Relaxed surfaces of InCsO2 (I-42d)

Miller indices refer to the conventional cell with roughly a = 6.3 Å, c = 8.7 Å. A slab's termination, or an adsorbate's site, needn't be the most stable one. Unless it was free, the lattice is the bulk crystal's, which may come from another functional.

A (101) slab (12 Cs, 12 In and 24 O atoms), relaxed in r2SCAN with the first 22 atoms held:
48
Lattice="6.3345 0 0 0 10.5105 0 0 0 31.5444" pbc="T T F"
Cs 3.167 0.966 12.613
Cs 0 6.222 12.613
O 3.964 4.431 13.245
O 0.797 9.686 13.245
Cs 0 2.64 13.877
Cs 3.167 7.895 13.877
O 4.751 0.374 15.136
In 3.167 4.313 15.14
O 1.584 5.63 15.136
In 0 9.568 15.14
O 2.37 2.522 15.772
O 5.537 7.777 15.772
In 3.167 0.731 16.404
O 4.751 4.669 16.408
In 0 5.986 16.404
O 1.584 9.924 16.408
Cs 0 2.404 17.668
Cs 3.167 7.659 17.668
O 3.964 0.613 18.3
O 0.797 5.868 18.3
Cs 3.167 4.077 18.931
Cs 0 9.332 18.931
O 0.926 3.173 8.358
Cs 3.283 1.794 8.495
Cs 0.239 5.865 8.502
In 0.082 2.844 10.131
O 4.799 4.188 10.139
O 1.953 9.725 10.223
In 3.21 8.193 10.419
O 2.406 6.412 10.807
O 5.152 8.338 10.846
O 5.554 1.126 10.909
In 3.19 4.514 11.329
In 0.149 9.879 11.275
O 1.541 3.335 11.551
O 4.709 6.964 19.994
In 0.023 5.785 20.215
In 3.316 0.42 20.269
O 2.387 9.172 20.635
O 1.984 1.961 20.699
O 5.573 3.887 20.737
In 0.043 2.106 21.126
O 5.12 0.574 21.322
O 1.632 6.111 21.406
In 3.249 7.455 21.414
Cs 3.406 4.434 23.042
Cs 0.116 8.504 23.049
O 4.093 7.126 23.187

A (101) slab (6 Cs, 6 In and 12 O atoms), relaxed in r2SCAN with the first 8 atoms held:
24
Lattice="6.1359 0 0 2.8661 5.4253 0 0 0 30.2849" pbc="T T F"
O 6.229 1.905 13.245
In 6.539 3.941 13.249
O 2.349 4.183 13.881
In 0.605 0.365 14.513
O 5.417 5.114 14.517
Cs 3.673 2.214 15.776
O 6.431 1.108 16.408
Cs 6.741 4.063 17.04
O 5.543 5.2 8.228
In 3.189 1.641 8.597
O 5.005 2.084 9.274
O 1.994 2.999 9.421
In 6.217 3.711 9.464
Cs 0.343 0.05 10.617
O 6.121 4.593 11.333
Cs 3.451 2.03 12.125
O 3.39 3.829 18.238
In 0.799 0.447 18.297
O 2.707 0.708 19.045
O 5.785 1.55 19.626
In 3.85 2.352 19.65
Cs 6.991 4.085 20.726
O 3.48 3.159 21.464
Cs 1.127 0.498 21.95

A (100) slab (8 Cs, 8 In and 16 O atoms), relaxed in r2SCAN with the first 12 atoms held:
32
Lattice="6.3345 0 0 0 8.3872 0 0 0 29.0489" pbc="T T F"
Cs 3.167 0 12.941
Cs 0 2.097 12.941
In 3.167 4.194 12.941
In 0 6.29 12.941
O 4.751 5.242 13.738
O 2.37 3.145 14.524
O 0.797 7.339 14.524
O 4.751 1.048 15.311
In 0 0 16.108
In 3.167 2.097 16.108
Cs 0 4.194 16.108
Cs 3.167 6.29 16.108
Cs 3.401 6.991 7.731
O 0.745 6.849 8.477
O 4.766 0.895 8.917
Cs 0.207 4.307 9.7
In 0.119 8.256 9.729
In 3.407 1.785 10.041
O 1.461 1.426 10.232
O 4.044 3.143 11.369
O 5.686 7.703 11.575
O 1.523 5.147 12.166
O 1.644 0.953 16.883
O 3.816 3.509 17.474
O 5.457 7.337 17.68
O 1.706 5.62 18.817
In 6.095 5.979 19.008
Cs 2.96 0.114 19.349
In 3.049 4.062 19.319
O 4.735 5.089 20.132
O 2.422 2.655 20.572
Cs 6.1 2.797 21.317

A (112) slab (8 Cs, 8 In and 16 O atoms), relaxed in r2SCAN with the first 12 atoms held:
32
Lattice="6.1359 0 0 0 8.9583 0 0 0 28.6252" pbc="T T F"
In 0.807 0 12.397
Cs 3.875 2.24 12.397
Cs 0.807 4.479 12.397
In 3.875 6.719 12.397
O 1.32 0.556 14.313
O 4.387 6.163 14.313
O 5.199 2.796 15.073
O 2.132 3.923 15.073
Cs 4.077 0 15.458
In 1.009 2.24 15.458
In 4.077 4.479 15.458
Cs 1.009 6.719 15.458
Cs 0.735 6.189 7.476
O 4.123 6.185 8.166
O 1.738 4.081 9.046
O 4.698 2.707 9.192
In 3.752 4.616 9.335
Cs 3.623 8.746 9.393
In 0.507 2.626 9.57
O 1.298 1.425 10.962
O 4.14 4.967 11.349
O 1.912 7.247 12.113
O 4.964 8.458 12.085
O 1.659 1.401 17.185
O 4.574 5.032 17.423
In 4.087 6.815 18.179
O 2.13 7.192 18.325
O 5.278 8.379 18.415
In 1.143 0.067 18.679
Cs 1.291 3.864 18.714
O 1.286 1.24 20.284
Cs 4.271 1.159 20.62
